Relaxed structures from a DFT study of gaseous Ta(NEt)Br3; name: tribromo(ethylimido)tantalum

They can include metastable forms and fragments. An ion may have rearranged or come apart. Learned potentials proposed many of the starting structures.

The neutral form of Ta(NEt)Br3 (3 Br, 2 C, 5 H, 1 N and 1 Ta atoms, singlet), relaxed in ωB97X-D3(BJ):
12
pbc="F F F"
Ta -1.13 -0.943 -1.548
C 1.072 0.272 1.502
C 0.336 1.058 0.421
N -0.342 0.18 -0.487
H 0.371 -0.339 2.074
H 1.581 0.955 2.186
H 1.815 -0.39 1.053
H 1.037 1.675 -0.15
H -0.402 1.73 0.871
Br -3.51 -0.429 -1.475
Br -0.649 -3.167 -0.682
Br -0.178 -0.603 -3.765

The cation of Ta(NEt)Br3 (3 Br, 2 C, 5 H, 1 N and 1 Ta atoms, charge +1, doublet), relaxed in ωB97X-D3(BJ):
12
pbc="F F F"
Ta 1.23 -0.997 1.568
C -0.836 0.441 -1.704
C -0.744 0.846 -0.242
N 0.096 0.056 0.545
H 0.144 0.496 -2.18
H -1.514 1.116 -2.228
H -1.219 -0.576 -1.798
H -1.728 0.843 0.267
H -0.416 1.893 -0.1
Br 1.845 0.236 3.502
Br 3.159 -1.427 0.263
Br -0.015 -2.929 2.107

The anion of Ta(NEt)Br3 (3 Br, 2 C, 5 H, 1 N and 1 Ta atoms, charge -1, doublet), relaxed in ωB97X-D3(BJ):
12
pbc="F F F"
Ta 0.983 -0.929 1.616
C -0.731 0.403 -1.636
C -0.828 0.942 -0.209
N -0.107 0.129 0.711
H 0.315 0.366 -1.95
H -1.292 1.032 -2.336
H -1.124 -0.616 -1.679
H -1.885 1 0.089
H -0.439 1.97 -0.18
Br 3.287 0.154 1.729
Br 1.817 -2.75 0.044
Br 0.002 -1.7 3.802

The neutral form of Ta(NEt)Br2 (2 Br, 2 C, 5 H, 1 N and 1 Ta atoms, doublet), relaxed in ωB97X-D3(BJ):
11
pbc="F F F"
Ta 1.156 -1.244 1.631
C -0.635 1.319 -0.819
C -0.543 -0.203 -0.843
N 0.218 -0.707 0.263
H 0.363 1.762 -0.87
H -1.111 1.658 0.104
H -1.22 1.681 -1.668
H -1.545 -0.645 -0.806
H -0.077 -0.543 -1.774
Br 1.603 0.533 3.258
Br 1.792 -3.61 1.522

The cation of Ta(NEt)Br2 (2 Br, 2 C, 5 H, 1 N and 1 Ta atoms, charge +1, singlet), relaxed in ωB97X-D3(BJ):
11
pbc="F F F"
Ta 0.581 -2.274 -0.608
C -0.736 1.314 0.042
C 0.701 0.811 0.012
N 0.754 -0.583 -0.363
H -1.327 0.761 0.775
H -1.205 1.215 -0.938
H -0.743 2.369 0.322
H 1.185 0.907 0.988
H 1.303 1.362 -0.717
Br -1.742 -2.612 -0.963
Br 1.229 -3.269 1.448

The anion of Ta(NEt)Br2 (2 Br, 2 C, 5 H, 1 N and 1 Ta atoms, charge -1, singlet), relaxed in ωB97X-D3(BJ):
11
pbc="F F F"
Ta 0.977 -2.136 -0.302
C -1.167 1.189 0.276
C 0.323 0.97 0.005
N 0.644 -0.409 -0.133
H -1.458 0.678 1.196
H -1.76 0.769 -0.541
H -1.399 2.257 0.372
H 0.907 1.414 0.826
H 0.606 1.516 -0.907
Br 2.114 -3.143 1.696
Br 0.213 -3.105 -2.487
